Relaxed structures from a DFT study of these cases:
- the reaction Al* + N2H4(g) → Al(N2H4)* at a top Al atom (originally bonded to 5 F) on α-AlF3(01-12) at its fivefold site
- the reaction Al(N2H4)* + 3 F* → Al vacancy + AlF3(N2H4)(g) at a top Al atom (originally bonded to 5 F) on α-AlF3(01-12) at its fivefold site
- the reaction Al* + 3 F* → Al vacancy + AlF3(g) at a top Al atom (originally bonded to 5 F) on α-AlF3(01-12) at its fivefold site
- the reaction Al* + 3 F* + N2H4(g) → Al vacancy + AlF3(N2H4)(g) at a top Al atom (originally bonded to 5 F) on α-AlF3(01-12) at its fivefold site
- the vacancy left by removing a top Al atom (originally bonded to 5 F) and 3 F on α-AlF3(01-12) at its fivefold site
- the etch reaction AlF3(s) + N2H4(g) → AlF3(N2H4)(g) of bulk AlF3 (R-3c)
- a top Al atom (originally bonded to 5 F) carrying 1 N2H4 on α-AlF3(01-12) at its fivefold site

They can include metastable forms and reference structures, such as a clean host or a free molecule. Learned potentials proposed many of the starting structures, and made any amorphous part.

A slab (48 Al, 144 F, 4 H and 2 N atoms), relaxed in r2SCAN+rVV10 with the first 56 atoms held:
198
Lattice="13.872 0 0 0.5614 13.8607 0 0 0 30" pbc="T T F"
F 6.68 0.451 6
F 13.616 0.451 6.001
F 3.353 3.916 6
F 10.285 3.914 6.001
F 6.958 7.379 6.001
F 13.898 7.383 6
F 3.633 10.847 6
F 10.57 10.849 6
F 1.965 0.369 7.363
F 8.901 0.369 7.363
F 3.991 1.794 7.396
F 10.927 1.794 7.397
F 5.574 3.834 7.363
F 12.509 3.834 7.362
F 0.663 5.26 7.395
F 7.6 5.259 7.396
F 2.246 7.3 7.363
F 9.181 7.299 7.362
F 4.272 8.725 7.396
F 11.207 8.725 7.395
F 5.854 10.765 7.363
F 12.791 10.765 7.363
F 0.944 12.19 7.396
F 7.88 12.19 7.396
Al 0.153 0.141 7.579
Al 7.089 0.141 7.579
Al 3.762 3.606 7.579
Al 10.697 3.606 7.58
Al 0.434 7.072 7.579
Al 7.37 7.071 7.579
Al 4.042 10.536 7.579
Al 10.978 10.537 7.579
Al 3.605 0.18 7.966
Al 10.541 0.18 7.967
Al 0.277 3.646 7.966
Al 7.214 3.645 7.967
Al 3.886 7.111 7.966
Al 10.822 7.111 7.965
Al 0.559 10.576 7.966
Al 7.494 10.576 7.966
F 6.93 1.913 8.076
F 13.866 1.913 8.076
F 2.002 3.298 8.083
F 8.938 3.297 8.086
F 3.603 5.378 8.076
F 10.539 5.378 8.075
F 5.611 6.763 8.085
F 12.546 6.763 8.082
F 7.211 8.843 8.075
F 14.147 8.843 8.077
F 2.283 10.227 8.084
F 9.219 10.228 8.083
F 3.883 12.308 8.076
F 10.819 12.308 8.077
F 5.891 13.693 8.084
F 12.827 13.693 8.084
F 4.142 3.34 9.421
F 0.815 6.801 9.421
F 7.747 6.809 9.424
F 4.42 10.27 9.423
F 11.355 10.267 9.419
F 1.097 13.728 9.419
F 8.027 13.735 9.424
F 11.057 3.36 9.461
F 3.293 0.605 9.615
F 10.226 0.596 9.615
F 6.92 4.073 9.618
F 13.847 4.072 9.613
F 3.57 7.537 9.614
F 10.506 7.518 9.616
F 7.179 11.001 9.614
F 14.115 10.999 9.615
F 5.458 0.602 10.883
F 12.396 0.583 10.874
F 0.687 2.008 10.87
F 7.606 2.018 10.885
F 2.139 4.069 10.872
F 4.276 5.485 10.883
F 11.213 5.476 10.946
F 5.734 7.536 10.875
F 12.674 7.524 10.866
F 0.946 8.942 10.881
F 7.88 8.951 10.883
F 2.408 10.992 10.874
F 9.342 10.999 10.881
F 4.556 12.413 10.88
F 11.492 12.401 10.873
F 9.073 4.063 10.955
Al 0.276 0.274 11.133
Al 7.211 0.279 11.14
Al 3.884 3.743 11.138
Al 0.55 7.201 11.136
Al 7.487 7.211 11.14
Al 4.159 10.675 11.138
Al 11.095 10.669 11.136
Al 10.83 3.73 11.225
Al 3.744 0.282 11.35
Al 10.681 0.267 11.346
Al 0.428 3.738 11.344
Al 4.022 7.214 11.348
Al 0.694 10.671 11.347
Al 7.352 3.75 11.355
Al 10.958 7.21 11.351
Al 7.629 10.679 11.35
F 3.491 2.045 11.615
F 10.434 2.012 11.624
F 5.594 3.421 11.597
F 12.567 3.389 11.606
F 7.091 5.516 11.612
F 14.046 5.502 11.618
F 2.27 6.888 11.611
F 9.201 6.896 11.62
F 3.771 8.977 11.614
F 10.702 8.978 11.596
F 12.813 10.348 11.61
F 5.875 10.355 11.613
F 7.376 12.442 11.615
F 14.323 12.434 11.615
F 2.553 13.812 11.612
F 9.486 13.804 11.61
F 6.913 0.746 12.88
F 13.837 0.743 12.867
F 3.598 4.208 12.884
F 7.169 7.679 12.877
F 14.112 7.664 12.874
F 3.847 11.142 12.875
F 10.788 11.119 12.882
F 10.593 4.115 12.966
F 4.135 0.007 13.069
F 0.873 3.466 13.055
F 7.657 3.48 13.081
F 4.413 6.947 13.068
F 11.366 7.024 13.065
F 1.088 10.392 13.065
F 8.013 10.403 13.071
F 11.623 13.802 13.062
F 11.252 2.066 14.346
F 12.731 4.115 14.335
F 2.122 0.638 14.413
F 4.263 2.148 14.398
F 7.858 5.624 14.437
F 2.393 7.59 14.398
F 9.318 7.616 14.423
F 4.543 9.084 14.413
F 5.997 11.041 14.416
F 12.941 11.038 14.392
F 1.24 12.531 14.384
F 8.149 12.541 14.398
Al 0.383 0.405 14.508
Al 7.309 0.416 14.529
F 9.058 0.62 14.465
Al 3.977 3.884 14.54
F 0.967 5.616 14.453
Al 0.652 7.353 14.523
Al 7.58 7.361 14.525
F 11.482 9.087 14.516
Al 4.256 10.819 14.524
Al 11.197 10.821 14.535
F 5.719 4.107 14.551
Al 10.99 3.821 14.728
Al 3.885 0.402 14.906
Al 10.843 0.387 14.881
Al 0.561 3.858 14.873
Al 7.507 3.856 14.916
Al 4.151 7.34 14.905
Al 11.086 7.322 14.898
Al 0.832 10.796 14.898
Al 7.76 10.802 14.908
F 9.252 3.487 14.992
F 10.747 5.572 14.988
F 5.679 0.082 15.093
F 12.642 0.052 15.095
F 0.245 2.052 15.118
F 7.161 2.05 15.149
F 2.354 3.554 15.122
F 3.827 5.542 15.117
F 5.95 7.034 15.103
F 12.902 7.019 15.103
F 0.519 8.998 15.129
F 7.441 9.007 15.138
F 2.631 10.489 15.1
F 9.561 10.504 15.097
F 4.127 12.464 15.133
F 11.08 12.458 15.159
F 3.596 0.833 16.486
F 10.603 0.825 16.489
F 0.23 4.225 16.483
F 7.362 4.255 16.535
F 10.8 7.603 16.522
F 3.846 7.75 16.487
F 0.529 11.231 16.474
F 7.475 11.235 16.488
N 11.311 3.577 16.663
H 11.162 2.595 16.92
H 12.284 3.779 16.917
H 9.52 4.181 17.347
H 10.667 5.327 17.405
N 10.49 4.346 17.609

A slab (48 Al, 144 F, 4 H and 2 N atoms), relaxed in r2SCAN+rVV10 with the first 56 atoms held:
198
Lattice="13.872 0 0 0.5614 13.8607 0 0 0 30" pbc="T T F"
F 6.68 0.451 6
F 13.616 0.451 6.001
F 3.353 3.916 6
F 10.285 3.914 6.001
F 6.958 7.379 6.001
F 13.898 7.383 6
F 3.633 10.847 6
F 10.57 10.849 6
F 1.965 0.369 7.363
F 8.901 0.369 7.363
F 3.991 1.794 7.396
F 10.927 1.794 7.397
F 5.574 3.834 7.363
F 12.509 3.834 7.362
F 0.663 5.26 7.395
F 7.6 5.259 7.396
F 2.246 7.3 7.363
F 9.181 7.299 7.362
F 4.272 8.725 7.396
F 11.207 8.725 7.395
F 5.854 10.765 7.363
F 12.791 10.765 7.363
F 0.944 12.19 7.396
F 7.88 12.19 7.396
Al 0.153 0.141 7.579
Al 7.089 0.141 7.579
Al 3.762 3.606 7.579
Al 10.697 3.606 7.58
Al 0.434 7.072 7.579
Al 7.37 7.071 7.579
Al 4.042 10.536 7.579
Al 10.978 10.537 7.579
Al 3.605 0.18 7.966
Al 10.541 0.18 7.967
Al 0.277 3.646 7.966
Al 7.214 3.645 7.967
Al 3.886 7.111 7.966
Al 10.822 7.111 7.965
Al 0.559 10.576 7.966
Al 7.494 10.576 7.966
F 6.93 1.913 8.076
F 13.866 1.913 8.076
F 2.002 3.298 8.083
F 8.938 3.297 8.086
F 3.603 5.378 8.076
F 10.539 5.378 8.075
F 5.611 6.763 8.085
F 12.546 6.763 8.082
F 7.211 8.843 8.075
F 14.147 8.843 8.077
F 2.283 10.227 8.084
F 9.219 10.228 8.083
F 3.883 12.308 8.076
F 10.819 12.308 8.077
F 5.891 13.693 8.084
F 12.827 13.693 8.084
F 4.142 3.339 9.421
F 0.814 6.803 9.422
F 7.746 6.807 9.424
F 4.42 10.27 9.423
F 11.356 10.266 9.418
F 1.098 13.729 9.419
F 8.028 13.734 9.423
F 11.056 3.358 9.462
F 3.293 0.606 9.615
F 10.224 0.602 9.613
F 6.92 4.072 9.619
F 13.847 4.072 9.614
F 3.57 7.537 9.614
F 10.507 7.52 9.616
F 7.179 11 9.615
F 14.117 10.999 9.615
F 5.459 0.6 10.881
F 12.398 0.587 10.87
F 0.688 2.01 10.872
F 7.606 2.016 10.886
F 2.139 4.069 10.874
F 4.276 5.484 10.883
F 11.211 5.474 10.934
F 5.733 7.534 10.873
F 12.674 7.525 10.866
F 0.946 8.944 10.883
F 7.878 8.949 10.884
F 2.409 10.993 10.878
F 9.342 10.996 10.876
F 4.557 12.413 10.88
F 11.493 12.405 10.861
F 9.072 4.062 10.96
Al 0.276 0.275 11.131
Al 7.213 0.277 11.138
Al 3.884 3.743 11.137
Al 0.549 7.202 11.137
Al 7.485 7.209 11.141
Al 4.161 10.674 11.139
Al 11.096 10.67 11.133
Al 10.83 3.733 11.227
Al 3.745 0.282 11.348
Al 10.682 0.27 11.34
Al 0.427 3.74 11.345
Al 4.022 7.214 11.347
Al 0.695 10.673 11.349
Al 7.351 3.748 11.356
Al 10.958 7.208 11.351
Al 7.631 10.677 11.351
F 3.492 2.044 11.615
F 10.436 2.015 11.627
F 5.594 3.419 11.598
F 12.566 3.392 11.61
F 7.09 5.513 11.613
F 14.046 5.503 11.619
F 2.269 6.888 11.611
F 9.199 6.894 11.614
F 3.772 8.977 11.615
F 10.705 8.978 11.597
F 5.876 10.354 11.614
F 12.814 10.352 11.611
F 7.379 12.44 11.615
F 14.323 12.437 11.614
F 2.554 13.812 11.612
F 9.488 13.805 11.609
F 6.911 0.741 12.878
F 13.838 0.746 12.866
F 3.598 4.206 12.885
F 7.16 7.672 12.877
F 14.113 7.664 12.876
F 3.856 11.143 12.877
F 10.79 11.144 12.869
F 10.596 4.131 12.972
F 4.135 0.007 13.068
F 0.869 3.471 13.059
F 7.655 3.478 13.084
F 4.411 6.943 13.067
F 11.367 6.985 13.057
F 1.088 10.395 13.068
F 8.014 10.399 13.072
F 11.631 13.807 13.054
F 11.243 2.072 14.349
F 12.728 4.117 14.349
F 2.124 0.64 14.414
F 4.262 2.146 14.4
F 2.39 7.588 14.399
F 9.315 7.598 14.379
F 4.545 9.08 14.411
F 11.498 9.086 14.387
F 6.007 11.033 14.439
F 12.95 11.044 14.412
F 1.244 12.534 14.382
F 8.156 12.533 14.399
Al 0.384 0.406 14.505
Al 7.311 0.406 14.524
F 9.06 0.618 14.457
Al 3.975 3.882 14.54
F 0.962 5.619 14.467
F 7.848 5.615 14.453
Al 0.648 7.358 14.527
Al 7.583 7.355 14.524
Al 4.264 10.816 14.525
Al 11.205 10.811 14.514
F 5.717 4.101 14.559
Al 10.989 3.839 14.734
Al 3.886 0.399 14.904
Al 10.842 0.382 14.869
Al 7.502 3.849 14.919
Al 0.561 3.86 14.878
Al 4.149 7.338 14.902
Al 11.083 7.339 14.888
Al 0.839 10.799 14.904
Al 7.778 10.79 14.915
F 9.253 3.497 14.996
F 10.757 5.587 15.037
F 5.68 0.077 15.09
F 12.642 0.055 15.092
F 7.165 2.041 15.146
F 0.245 2.051 15.118
F 2.353 3.553 15.125
F 3.826 5.539 15.117
F 5.948 7.035 15.101
F 12.899 7.031 15.105
F 0.525 9.004 15.137
F 7.453 8.997 15.144
F 2.638 10.488 15.099
F 9.578 10.485 15.087
F 4.131 12.462 15.131
F 11.078 12.453 15.139
F 3.6 0.826 16.487
F 10.601 0.803 16.485
F 0.232 4.211 16.492
F 7.363 4.218 16.547
F 3.845 7.744 16.486
F 10.787 7.81 16.457
F 0.557 11.245 16.481
F 7.515 11.227 16.498
N 11.327 3.516 16.661
H 11.269 2.506 16.838
H 12.279 3.824 16.883
H 9.481 4.062 17.249
N 10.436 4.249 17.544
H 10.536 3.86 18.476

A molecule (1 Al, 3 F, 4 H and 2 N atoms), relaxed in r2SCAN+rVV10:
10
pbc="F F F"
Al -0.441 0.773 0.96
F -1.714 1.178 -0.024
F -0.791 0.241 2.482
F 0.92 1.702 0.764
N 0.168 -0.827 -0.014
N 0.517 -0.481 -1.403
H -0.523 -1.571 -0.078
H 0.994 -1.272 0.378
H -0.32 -0.021 -1.759
H 1.19 0.278 -1.305
